Relaxed structures from a DFT study of an O vacancy near the interface of amorphous Al2O3 on ZnO(11-20)

They can include metastable forms and reference structures, such as a clean host or a free molecule. Learned potentials proposed many of the starting structures, and made any amorphous part.

A reaction's end (Al50HO138Zn64, charge +1), relaxed in r2SCAN:
253
Lattice="11.2082 0 0 0 10.4233 0 0 0 24.4161" pbc="T T T"
Zn 7.539 2.706 0.269
O 3.944 7.172 0.522
O 9.651 1.751 0.592
Zn 3.828 5.172 0.637
O 7.562 10.065 0.614
Zn 9.548 10.216 0.585
O 7.551 4.612 0.721
Zn 1.862 2.632 0.796
O 1.866 4.636 0.768
O 9.465 7.295 0.845
Zn 1.998 7.929 0.78
Zn 7.63 7.949 0.839
O 2.002 9.832 0.781
Zn 3.747 0.087 0.945
O 3.781 2.094 0.861
Zn 9.303 5.264 0.946
O 6.721 2.084 2.214
Zn 6.731 0.132 2.327
Zn 10.335 2.533 2.255
O 4.729 4.654 2.302
Zn 6.638 5.205 2.272
Zn 4.827 7.805 2.264
O 4.884 9.794 2.333
O 10.391 9.772 2.322
Zn 1.036 10.409 2.329
O 1.026 1.972 2.387
Zn 4.884 2.689 2.409
O 10.405 4.527 2.376
O 1.127 7.185 2.431
O 6.683 7.204 2.369
Zn 10.482 7.818 2.431
Zn 1.033 5.233 2.481
O 9.469 1.961 3.932
Zn 7.604 2.614 3.879
O 7.58 4.586 3.94
O 3.912 7.197 3.912
O 7.617 9.787 3.927
Zn 3.913 10.401 3.946
Zn 9.479 10.41 3.918
O 3.902 1.962 3.956
Zn 2.025 2.565 3.969
O 2.022 4.543 4.01
Zn 3.871 5.222 3.969
Zn 9.45 5.162 3.996
O 9.485 7.141 3.992
Zn 2.054 7.837 4.018
Zn 7.621 7.801 3.979
O 2.039 9.803 3.952
O 6.706 1.938 5.538
Zn 10.424 2.569 5.534
O 4.861 9.742 5.528
O 10.451 9.734 5.516
O 1.08 1.935 5.587
Zn 4.841 2.576 5.569
O 10.426 4.541 5.599
O 4.814 4.552 5.57
Zn 1.085 5.17 5.617
Zn 6.687 5.169 5.569
O 1.107 7.146 5.613
O 6.708 7.148 5.607
Zn 4.843 7.77 5.555
Zn 10.441 7.75 5.585
Zn 1.105 10.384 5.564
Zn 6.712 10.38 5.579
Zn 9.452 10.383 7.037
O 2.099 9.717 7.137
Zn 3.975 10.367 7.147
O 3.903 1.923 7.184
O 9.498 1.911 7.171
Zn 7.614 2.518 7.178
Zn 2.043 2.565 7.168
O 2.033 4.535 7.227
O 7.623 4.499 7.179
Zn 3.912 5.144 7.214
Zn 9.492 5.112 7.229
O 3.933 7.12 7.19
O 9.51 7.105 7.207
Zn 2.068 7.738 7.214
Zn 7.638 7.739 7.221
O 7.642 9.718 7.212
O 10.575 9.72 8.624
O 4.922 9.733 8.725
Zn 1.284 10.385 8.749
O 6.74 1.782 8.81
O 1.101 1.91 8.801
Zn 4.898 2.477 8.783
Zn 10.412 2.462 8.807
O 4.858 4.46 8.813
Zn 1.08 5.115 8.84
Zn 6.707 5.146 8.789
O 1.104 7.108 8.842
Zn 10.444 7.68 8.807
Zn 4.862 7.77 8.81
O 10.428 4.44 8.853
O 6.743 7.121 8.894
Zn 6.84 10.209 8.989
H 10.166 10.241 9.334
Zn 2.112 2.551 10.342
O 7.666 4.401 10.325
O 9.479 1.582 10.407
O 3.964 1.904 10.428
Zn 7.662 2.441 10.382
Zn 3.914 5.061 10.423
O 3.925 7.019 10.373
O 9.529 7.069 10.41
Zn 2.11 7.715 10.406
Zn 7.679 7.953 10.406
O 2.062 9.688 10.377
Zn 3.95 10.33 10.38
O 2.015 4.521 10.464
Zn 9.504 5.08 10.482
Zn 8.844 10.112 11.016
O 5.177 9.461 11.523
Zn 10.51 2.331 11.881
O 1.198 1.792 11.967
Zn 6.816 5.082 11.973
Zn 10.476 7.629 12.032
Zn 4.893 7.655 11.996
O 6.771 1.804 12.116
Zn 4.861 2.463 12.103
O 10.522 4.311 12.056
O 4.918 4.489 12.095
Zn 1.158 10.212 12.06
Zn 1.129 5.15 12.176
O 6.79 7.043 12.206
O 1.23 7.198 12.209
O 10.458 9.609 12.22
Zn 6.4 10.285 12.621
O 8.032 4.154 13.128
O 9.287 6.532 13.214
O 8.046 9.318 13.153
O 2.695 9.465 13.197
O 2.476 4.222 13.293
O 9.329 1.54 13.419
O 3.593 1.681 13.418
Al 2.048 2.511 13.382
Al 7.786 2.479 13.45
O 3.776 6.789 13.391
Al 7.883 7.56 13.533
Al 2.326 7.787 13.537
Al 9.694 4.827 13.635
Al 4.019 5.03 13.598
Al 9.605 9.968 13.937
Al 3.702 0.107 14.196
O 0.239 5.526 14.339
O 0.66 2.866 14.372
O 5.429 10.188 14.424
O 11.155 0.289 14.614
O 6.822 2.039 14.842
Al 10.441 1.981 14.838
O 9.954 8.379 14.833
O 4.896 4.198 14.872
O 9.553 3.693 15.059
Al 11.148 7.07 15.113
O 1.383 8.131 15.06
O 7.521 7.382 15.292
Al 6.778 0.334 15.43
Al 1.294 4.323 15.377
O 8.539 10.405 15.512
O 2.611 0.286 15.663
O 2.754 5.546 15.685
Al 1.015 9.842 15.706
Al 6.171 3.263 15.956
O 2.444 3.029 16.082
O 6.868 4.906 16.249
Al 3.782 4.149 16.307
O 4.967 7.752 16.323
Al 8.98 7.829 16.262
Al 6.322 6.585 16.401
O 10.148 1.829 16.596
O 10.303 6.688 16.614
Al 9.933 3.583 16.798
O 4.705 2.66 16.926
O 0.301 4.407 16.88
Al 3.18 1.571 16.96
Al 3.437 6.743 16.978
O 6.315 0.106 17.088
Al 9.461 0.206 17.096
O 11.145 9.767 17.203
O 7.304 2.794 17.353
O 4.537 5.378 17.489
O 1.729 6.825 17.725
O 8.738 8.837 17.669
Al 5.018 9.128 17.681
O 3.912 0.067 17.881
Al 7.42 4.632 17.925
Al 0.162 5.929 17.984
O 7.214 6.647 17.974
Al 7.025 1.313 18.244
O 9.182 4.478 18.157
O 3.885 7.881 18.427
O 2.139 1.593 18.492
O 8.672 0.766 18.619
O 2.792 4.164 18.925
Al 7.613 8.135 18.877
Al 11.118 9.048 18.864
Al 1.319 3.076 19.136
Al 4.508 4.543 19.084
O 10.68 7.327 19.119
O 6.268 4.216 19.244
Al 2.36 7.646 19.162
O 6.154 9.132 19.159
Al 2.829 0.142 19.256
O 1.641 9.24 19.323
O 10.858 2.411 19.358
O 0.384 4.772 19.404
Al 9.966 3.976 19.75
O 6.282 1.512 19.925
Al 9.685 1.286 20.096
O 10.391 9.972 20.183
O 8.641 2.802 20.309
Al 6.973 3.171 20.536
O 2.185 6.645 20.508
O 8.165 7.757 20.496
Al 5.742 10.288 20.473
Al 2.34 4.814 20.719
Al 9.806 6.98 20.653
O 3.936 10.315 20.683
O 4.203 4.751 20.828
O 1.748 3.062 20.908
O 9.479 5.253 20.915
O 6.886 4.41 21.823
O 11.045 7.662 21.767
O 6.665 9.676 21.85
O 1.39 0.171 22.022
O 10.142 1.187 21.97
Al 10.882 9.936 21.956
Al 5.298 5.103 22.146
Al 7.112 7.806 22.126
Al 1.646 1.974 22.231
O 5.466 6.864 22.151
Al 1.609 7.114 22.162
O 1.84 5.292 22.401
Al 3.144 10.124 22.367
Al 8.66 4.958 22.518
O 2.94 8.286 22.548
O 3.304 1.589 22.739
O 8.49 6.811 22.782
O 8.787 3.312 23.109
Al 10.116 2.274 23.378
Al 4.587 7.936 23.42
O 10.159 9.238 23.439
O 0.671 2.755 23.524
O 4.636 4.183 23.53
O 6.132 1.586 23.645
O 10.302 5.334 23.606
Al 10.22 7.382 23.562
O 4.528 9.821 23.586
Al 6.37 10.176 23.625
Al 4.561 2.406 23.691
Al 0.843 5.115 23.801
O 6.401 8.261 23.818
O 0.868 7.013 23.927

A reaction's end (Al50HO138Zn64, charge +1), relaxed in r2SCAN:
253
Lattice="11.2082 0 0 0 10.4233 0 0 0 24.4161" pbc="T T T"
Zn 7.525 2.706 0.257
O 3.934 7.169 0.516
O 9.677 1.747 0.592
Zn 3.823 5.169 0.621
O 7.56 10.06 0.606
Zn 9.553 10.213 0.601
O 7.549 4.613 0.703
Zn 1.861 2.627 0.8
O 1.863 4.626 0.756
O 9.467 7.287 0.848
Zn 1.983 7.918 0.776
Zn 7.633 7.939 0.808
O 1.998 9.818 0.824
Zn 3.743 0.08 0.949
O 3.779 2.088 0.857
Zn 9.305 5.253 0.942
O 6.726 2.078 2.21
Zn 4.821 7.806 2.249
Zn 6.736 0.124 2.324
Zn 10.343 2.521 2.265
O 4.728 4.645 2.288
Zn 6.634 5.201 2.252
O 6.677 7.2 2.341
O 1.038 1.968 2.398
Zn 4.886 2.678 2.404
O 10.408 4.519 2.373
O 1.122 7.179 2.441
Zn 10.48 7.818 2.433
O 4.881 9.795 2.35
O 10.382 9.775 2.357
Zn 1.034 10.402 2.368
Zn 1.037 5.226 2.472
O 9.484 1.956 3.948
Zn 7.62 2.606 3.87
O 7.591 4.58 3.909
O 3.911 7.193 3.904
Zn 7.628 7.8 3.931
O 7.619 9.784 3.936
O 3.913 1.955 3.961
Zn 2.034 2.559 3.987
O 2.026 4.541 4.009
Zn 3.873 5.216 3.954
Zn 9.462 5.16 3.995
O 9.491 7.144 4.008
Zn 2.051 7.833 4.024
O 2.039 9.802 3.999
Zn 3.919 10.393 3.975
Zn 9.489 10.402 3.979
O 6.72 1.929 5.533
Zn 6.694 5.153 5.533
Zn 4.832 7.767 5.542
O 1.111 1.939 5.62
Zn 4.854 2.565 5.572
Zn 10.448 2.556 5.551
O 4.819 4.548 5.562
O 10.439 4.535 5.593
Zn 1.093 5.164 5.621
O 1.119 7.145 5.632
O 6.696 7.136 5.551
Zn 10.463 7.767 5.593
O 4.861 9.739 5.579
O 10.447 9.749 5.596
Zn 1.113 10.386 5.619
Zn 6.722 10.377 5.591
O 7.666 4.442 7.105
Zn 7.713 7.794 7.053
O 3.935 1.905 7.192
O 9.561 1.913 7.208
Zn 2.068 2.547 7.225
Zn 7.672 2.451 7.162
O 2.027 4.526 7.238
Zn 3.89 5.14 7.186
Zn 9.514 5.124 7.219
O 3.913 7.124 7.185
O 9.528 7.111 7.22
O 2.083 9.737 7.223
O 7.665 9.737 7.236
Zn 3.966 10.351 7.205
Zn 9.541 10.364 7.227
Zn 2.035 7.759 7.251
O 6.679 6.974 8.628
Zn 6.693 4.937 8.688
O 6.798 1.784 8.838
Zn 4.931 2.454 8.783
Zn 10.489 2.552 8.813
O 4.824 4.45 8.794
Zn 10.434 7.744 8.839
Zn 4.808 7.776 8.786
O 4.964 9.722 8.814
Zn 1.135 10.376 8.819
O 1.152 1.932 8.874
O 10.432 4.531 8.869
Zn 1.104 5.128 8.866
O 1.101 7.116 8.888
O 10.482 9.725 8.852
Zn 6.909 10.191 9.042
H 7.274 7.149 9.371
O 7.655 4.469 10.3
O 4.004 1.92 10.418
Zn 7.732 2.493 10.404
Zn 3.926 5.102 10.411
O 3.968 7.088 10.408
O 9.42 7.177 10.449
O 2.068 9.701 10.399
Zn 3.918 10.366 10.357
O 9.6 1.838 10.45
Zn 2.134 2.536 10.477
O 2.053 4.525 10.478
Zn 9.497 5.15 10.502
Zn 2.096 7.737 10.454
Zn 9.609 10.313 10.502
Zn 7.92 8.475 10.946
O 4.868 9.713 11.941
Zn 10.661 2.396 12.012
Zn 6.828 5.148 11.957
Zn 4.876 7.724 12.04
O 1.324 1.795 12.141
O 6.803 1.841 12.085
Zn 4.891 2.52 12.077
O 10.53 4.371 12.052
O 4.93 4.534 12.07
Zn 10.5 7.593 12.067
Zn 1.207 10.251 12.125
Zn 1.172 5.08 12.199
O 1.226 7.145 12.222
O 6.744 7.119 12.241
O 10.531 9.601 12.178
Zn 6.63 10.326 12.457
O 8.119 9.203 13.043
O 8.025 4.171 13.092
O 9.244 6.508 13.192
O 2.631 9.408 13.229
O 9.313 1.535 13.406
O 3.741 1.623 13.389
O 2.49 4.185 13.364
O 3.758 6.792 13.402
Al 7.793 2.502 13.452
Al 4.092 10.333 13.542
Al 9.684 4.827 13.639
Al 4.027 5.036 13.573
Al 7.868 7.518 13.613
Al 2.279 7.745 13.584
Al 2.189 2.426 13.757
Al 9.611 9.946 13.883
O 0.565 2.895 14.34
O 5.646 10.082 14.329
O 0.202 5.55 14.35
O 11.112 0.261 14.601
Al 10.402 1.95 14.839
O 6.808 2.059 14.833
O 9.89 8.335 14.824
O 4.916 4.253 14.861
O 9.5 3.7 15.066
O 1.34 8.116 15.087
Al 11.117 7.077 15.151
Al 1.263 4.359 15.316
O 7.478 7.336 15.335
Al 6.802 0.35 15.42
O 8.541 10.394 15.467
O 2.478 0.352 15.689
O 2.711 5.557 15.723
Al 1.009 9.861 15.708
O 2.508 2.989 15.754
Al 6.156 3.263 15.966
Al 3.766 4.167 16.258
O 6.878 4.885 16.263
O 4.943 7.757 16.319
Al 8.937 7.787 16.288
Al 6.252 6.535 16.449
O 10.123 1.818 16.595
O 10.275 6.658 16.638
Al 9.944 3.576 16.787
Al 3.167 1.514 16.857
O 4.648 2.701 16.921
O 0.339 4.371 16.879
Al 3.412 6.764 16.985
O 6.313 0.114 17.068
Al 9.441 0.181 17.078
O 11.096 9.741 17.198
O 7.275 2.772 17.363
O 4.563 5.409 17.45
O 1.709 6.848 17.738
O 8.688 8.829 17.66
Al 5.007 9.135 17.652
O 3.922 0.079 17.862
Al 7.428 4.606 17.93
Al 0.163 5.927 17.994
O 7.196 6.624 17.997
Al 7.018 1.29 18.248
O 9.193 4.458 18.154
O 2.136 1.626 18.413
O 3.875 7.892 18.427
O 8.669 0.751 18.613
O 2.78 4.185 18.847
Al 7.583 8.123 18.88
Al 11.104 9.052 18.863
Al 4.502 4.534 19.038
Al 1.317 3.077 19.098
O 10.665 7.33 19.124
O 6.136 9.137 19.145
Al 2.819 0.178 19.209
O 6.258 4.206 19.236
Al 2.351 7.679 19.165
O 1.629 9.274 19.309
O 10.859 2.407 19.364
O 0.388 4.771 19.413
Al 9.963 3.968 19.755
O 6.274 1.504 19.925
Al 9.678 1.279 20.088
O 10.379 9.966 20.193
O 8.632 2.796 20.303
Al 6.961 3.161 20.528
O 2.168 6.663 20.5
O 8.145 7.753 20.5
Al 5.716 10.284 20.461
Al 2.314 4.829 20.675
Al 9.788 6.979 20.654
O 3.909 10.331 20.663
O 4.18 4.757 20.782
O 1.778 3.054 20.864
O 9.465 5.248 20.913
O 6.865 4.402 21.814
O 11.027 7.649 21.774
O 6.637 9.671 21.842
O 1.375 0.185 22.031
O 10.131 1.19 21.972
Al 10.872 9.943 21.964
Al 5.271 5.099 22.112
O 5.446 6.86 22.144
Al 7.093 7.8 22.119
Al 1.645 1.992 22.208
Al 1.595 7.107 22.16
O 1.821 5.282 22.37
Al 3.13 10.13 22.35
Al 8.639 4.954 22.517
O 2.922 8.29 22.542
O 3.294 1.594 22.733
O 8.471 6.807 22.787
O 8.771 3.305 23.108
Al 10.111 2.279 23.374
Al 4.568 7.936 23.411
O 0.667 2.795 23.498
O 4.616 4.181 23.506
O 10.163 9.234 23.451
O 6.122 1.584 23.642
O 10.29 5.327 23.598
Al 10.221 7.371 23.561
O 4.51 9.824 23.583
Al 6.357 10.174 23.617
Al 4.551 2.406 23.683
Al 0.833 5.074 23.775
O 6.382 8.261 23.81
O 0.866 6.991 23.924

A reaction's end (Al50HO138Zn64, charge +1), relaxed in r2SCAN:
253
Lattice="11.2082 0 0 0 10.4233 0 0 0 24.4161" pbc="T T T"
Zn 7.523 2.713 0.259
O 3.938 7.174 0.519
O 9.678 1.75 0.592
Zn 3.825 5.173 0.622
O 7.561 10.064 0.604
Zn 9.554 10.216 0.598
O 7.548 4.615 0.719
Zn 1.861 2.631 0.801
O 1.864 4.63 0.759
O 9.465 7.292 0.845
Zn 1.984 7.922 0.774
Zn 7.629 7.945 0.822
O 1.998 9.822 0.821
Zn 3.743 0.085 0.944
O 3.78 2.094 0.858
Zn 9.305 5.258 0.942
O 6.722 2.088 2.214
Zn 6.733 0.134 2.315
Zn 10.341 2.529 2.264
O 4.726 4.657 2.293
Zn 6.635 5.213 2.266
Zn 4.823 7.814 2.255
O 4.878 9.803 2.349
O 1.036 1.974 2.4
Zn 4.882 2.69 2.406
O 10.406 4.526 2.377
O 1.123 7.187 2.44
O 6.68 7.212 2.363
Zn 10.478 7.822 2.432
O 10.382 9.78 2.355
Zn 1.033 10.409 2.363
Zn 1.035 5.234 2.472
O 9.477 1.966 3.947
Zn 7.615 2.625 3.871
O 7.586 4.598 3.932
O 3.913 7.21 3.914
O 7.616 9.795 3.923
O 3.908 1.969 3.963
Zn 2.028 2.572 3.99
O 2.024 4.553 4.011
Zn 3.871 5.232 3.959
Zn 9.461 5.17 3.999
O 9.488 7.152 4.004
Zn 2.049 7.84 4.026
Zn 7.624 7.808 3.969
O 2.035 9.81 3.997
Zn 3.911 10.407 3.968
Zn 9.484 10.412 3.971
O 6.719 1.957 5.542
Zn 4.842 7.794 5.548
O 1.101 1.948 5.62
Zn 4.849 2.585 5.572
Zn 10.438 2.563 5.553
O 10.435 4.541 5.598
O 4.821 4.565 5.563
Zn 1.091 5.174 5.625
Zn 6.691 5.188 5.554
O 1.109 7.155 5.631
O 6.706 7.168 5.606
Zn 10.446 7.776 5.593
O 4.852 9.77 5.58
O 10.436 9.759 5.592
Zn 1.097 10.395 5.607
Zn 6.718 10.401 5.558
O 3.929 1.933 7.197
O 9.529 1.921 7.205
Zn 2.053 2.555 7.228
Zn 7.663 2.55 7.155
O 2.042 4.533 7.233
O 7.642 4.528 7.162
Zn 9.518 5.136 7.227
Zn 3.902 5.166 7.188
O 3.923 7.147 7.185
O 9.518 7.119 7.215
Zn 2.05 7.767 7.238
Zn 7.662 7.759 7.202
O 2.049 9.747 7.221
O 7.661 9.74 7.19
Zn 3.917 10.379 7.186
Zn 9.53 10.371 7.22
O 6.773 1.861 8.817
Zn 10.471 2.511 8.819
Zn 4.908 2.55 8.779
O 4.864 4.529 8.803
O 10.453 4.489 8.849
Zn 6.722 5.17 8.759
Zn 10.481 7.73 8.795
Zn 4.857 7.755 8.791
O 4.901 9.734 8.796
Zn 6.751 10.33 8.8
Zn 1.103 10.366 8.825
O 1.141 1.921 8.875
Zn 1.113 5.118 8.861
O 1.131 7.105 8.872
O 6.746 7.161 8.882
O 10.439 9.711 8.863
H 7.796 9.596 10.208
O 7.674 4.479 10.318
O 3.999 1.932 10.401
Zn 7.728 2.509 10.396
Zn 3.916 5.118 10.415
O 3.952 7.099 10.41
O 9.545 7.091 10.412
O 2.05 9.701 10.399
Zn 3.894 10.379 10.36
O 9.567 1.776 10.451
Zn 2.121 2.53 10.481
O 2.05 4.518 10.48
Zn 9.545 5.08 10.495
Zn 2.087 7.736 10.456
Zn 7.703 7.725 10.477
Zn 9.61 10.234 10.556
O 4.895 9.713 11.918
Zn 10.646 2.355 12.008
Zn 6.81 5.089 11.984
Zn 4.859 7.722 12.034
O 1.317 1.78 12.143
O 6.802 1.806 12.067
Zn 4.89 2.501 12.066
O 10.534 4.329 12.065
O 4.916 4.516 12.072
Zn 10.488 7.588 12.07
Zn 1.206 10.238 12.136
Zn 1.165 5.071 12.203
O 1.226 7.134 12.225
O 6.739 7.088 12.191
O 10.534 9.581 12.187
Zn 6.651 10.283 12.482
O 8.02 4.138 13.105
O 8.118 9.232 13.067
O 9.226 6.488 13.156
O 2.648 9.389 13.211
O 9.313 1.522 13.408
O 3.738 1.61 13.376
Al 7.785 2.466 13.441
O 2.481 4.173 13.369
O 3.764 6.78 13.402
Al 4.1 10.323 13.529
Al 9.677 4.813 13.64
Al 4.018 5.022 13.577
Al 7.877 7.543 13.555
Al 2.282 7.732 13.582
Al 2.187 2.41 13.764
Al 9.598 9.935 13.894
O 0.565 2.88 14.347
O 0.195 5.544 14.346
O 5.631 10.058 14.341
O 11.108 0.249 14.601
Al 10.399 1.94 14.843
O 6.8 2.035 14.825
O 9.892 8.316 14.813
O 4.916 4.236 14.855
O 9.505 3.693 15.072
O 1.345 8.112 15.084
Al 11.124 7.07 15.155
Al 1.264 4.349 15.309
O 7.479 7.327 15.289
Al 6.802 0.327 15.42
O 8.545 10.391 15.48
O 2.472 0.352 15.678
O 2.715 5.549 15.713
Al 1.007 9.856 15.709
O 2.51 2.981 15.753
Al 6.157 3.248 15.956
O 6.877 4.874 16.249
Al 3.768 4.156 16.257
O 4.946 7.745 16.313
Al 8.927 7.771 16.271
Al 6.265 6.532 16.416
O 10.129 1.809 16.601
O 10.274 6.651 16.637
Al 9.954 3.567 16.789
Al 3.167 1.505 16.853
O 4.65 2.687 16.915
O 0.345 4.367 16.876
Al 3.419 6.752 16.981
O 6.312 0.102 17.069
Al 9.444 0.17 17.083
O 11.102 9.735 17.2
O 7.275 2.763 17.355
O 4.56 5.393 17.447
O 8.69 8.821 17.645
Al 5.009 9.124 17.648
O 1.712 6.841 17.732
O 3.916 0.064 17.853
Al 7.429 4.598 17.915
Al 0.165 5.922 17.991
O 7.209 6.625 17.965
Al 7.019 1.283 18.243
O 9.193 4.449 18.15
O 2.141 1.621 18.413
O 3.881 7.879 18.424
O 8.668 0.742 18.616
O 2.782 4.18 18.853
Al 7.588 8.118 18.868
Al 11.111 9.047 18.865
Al 4.505 4.53 19.037
Al 1.32 3.072 19.099
O 10.669 7.326 19.123
O 6.139 9.128 19.143
Al 2.822 0.172 19.207
O 6.263 4.206 19.23
Al 2.356 7.671 19.161
O 1.635 9.266 19.31
O 10.861 2.403 19.362
O 0.388 4.767 19.409
Al 9.965 3.964 19.751
O 6.275 1.5 19.92
Al 9.68 1.276 20.087
O 10.384 9.964 20.193
O 8.635 2.792 20.303
Al 6.964 3.16 20.522
O 2.171 6.658 20.499
O 8.145 7.747 20.49
Al 5.721 10.279 20.456
Al 2.319 4.825 20.677
Al 9.79 6.977 20.652
O 3.914 10.329 20.66
O 4.185 4.753 20.783
O 1.777 3.052 20.866
O 9.47 5.245 20.91
O 6.869 4.401 21.809
O 11.029 7.648 21.773
O 6.641 9.669 21.84
O 1.379 0.184 22.032
O 10.134 1.19 21.972
Al 10.875 9.943 21.963
Al 5.275 5.098 22.112
O 5.449 6.859 22.145
Al 7.096 7.799 22.117
Al 1.647 1.991 22.211
Al 1.598 7.106 22.158
Al 3.134 10.13 22.348
O 1.824 5.281 22.372
Al 8.644 4.954 22.512
O 2.925 8.289 22.542
O 3.297 1.594 22.733
O 8.476 6.807 22.78
O 8.771 3.308 23.112
Al 10.111 2.281 23.374
Al 4.572 7.936 23.412
O 10.165 9.235 23.449
O 0.668 2.797 23.499
O 4.62 4.184 23.508
O 6.124 1.585 23.644
O 10.291 5.328 23.599
Al 10.222 7.373 23.559
O 4.513 9.824 23.581
Al 6.36 10.175 23.615
Al 4.553 2.408 23.683
Al 0.835 5.074 23.775
O 6.388 8.26 23.811
O 0.868 6.992 23.923
